Relaxed structures: NiMoF6

In NiMoF6, every F atom was replaced by H or Cl. Each began in the structure of NiMoF6, and the atoms and the lattice relaxed within its symmetry.

NiMoF6 (R-3), spin-polarized, relaxed in SOGGA (VASP):
{"group": "R-3", "cell": {"a": 5.009, "c": 13.828}, "sites": [["F", "18f", 0.0094, 0.6401, 0.2502], ["Mo", "3b", 0, 0, 0.5], ["Ni", "3a", 0, 0, 0]]}

NiMoF6 (R-3), spin-polarized, relaxed in vdW-DF2 (SIESTA):
{"group": "R-3", "cell": {"a": 5.084, "c": 14.217}, "sites": [["F", "18f", 0.0105, 0.6536, 0.2497], ["Mo", "3b", 0, 0, 0.5], ["Ni", "3a", 0, 0, 0]]}

NiMoH6 (R-3m), unstable to distortion according to a learned potential, relaxed in PBEsol (our DFT code):
{"group": "R-3m", "cell": {"a": 3.557, "c": 12.243}, "sites": [["H", "18h", 0.0309, 0.5155, 0.4243], ["Mo", "3b", 0, 0, 0.5], ["Ni", "3a", 0, 0, 0]]}

NiMoH6 (R-3m), unstable to distortion according to a learned potential, relaxed in SOGGA (VASP):
{"group": "R-3m", "cell": {"a": 3.536, "c": 12.246}, "sites": [["H", "18h", 0.0334, 0.5167, 0.4245], ["Mo", "3b", 0, 0, 0.5], ["Ni", "3a", 0, 0, 0]]}

NiMoH6 (R-3m), unstable to distortion according to a learned potential, relaxed in HSE06 (our DFT code):
{"group": "R-3m", "cell": {"a": 3.54, "c": 12.379}, "sites": [["H", "18h", 0.0244, 0.5122, 0.424], ["Mo", "3b", 0, 0, 0.5], ["Ni", "3a", 0, 0, 0]]}

NiMoH6 (R-3m), unstable to distortion according to a learned potential, relaxed in vdW-DF2 (SIESTA):
{"group": "R-3m", "cell": {"a": 3.77, "c": 12.504}, "sites": [["H", "18h", 0.0174, 0.5087, 0.4221], ["Mo", "3b", 0, 0, 0.5], ["Ni", "3a", 0, 0, 0]]}

NiMoCl6 (R-3), spin-polarized, relaxed in PBEsol (our DFT code):
{"group": "R-3", "cell": {"a": 5.878, "c": 16.049}, "sites": [["Cl", "18f", 0.0031, 0.6596, 0.2509], ["Mo", "3b", 0, 0, 0.5], ["Ni", "3a", 0, 0, 0]]}

NiMoCl6 (R-3), spin-polarized, relaxed in SOGGA (VASP):
{"group": "R-3", "cell": {"a": 5.844, "c": 15.99}, "sites": [["Cl", "18f", 0.0029, 0.6609, 0.2509], ["Mo", "3b", 0, 0, 0.5], ["Ni", "3a", 0, 0, 0]]}

NiMoCl6 (R-3), spin-polarized, relaxed in HSE06 (our DFT code):
{"group": "R-3", "cell": {"a": 6.084, "c": 16.388}, "sites": [["Cl", "18f", 0.0072, 0.3545, 0.2502], ["Mo", "3b", 0, 0, 0.5], ["Ni", "3a", 0, 0, 0]]}

NiMoCl6 (R-3), spin-polarized, relaxed in vdW-DF2 (SIESTA):
{"group": "R-3", "cell": {"a": 6.15, "c": 16.829}, "sites": [["Cl", "18f", 0.0006, 0.6748, 0.4171], ["Mo", "3b", 0, 0, 0.5], ["Ni", "3a", 0, 0, 0]]}
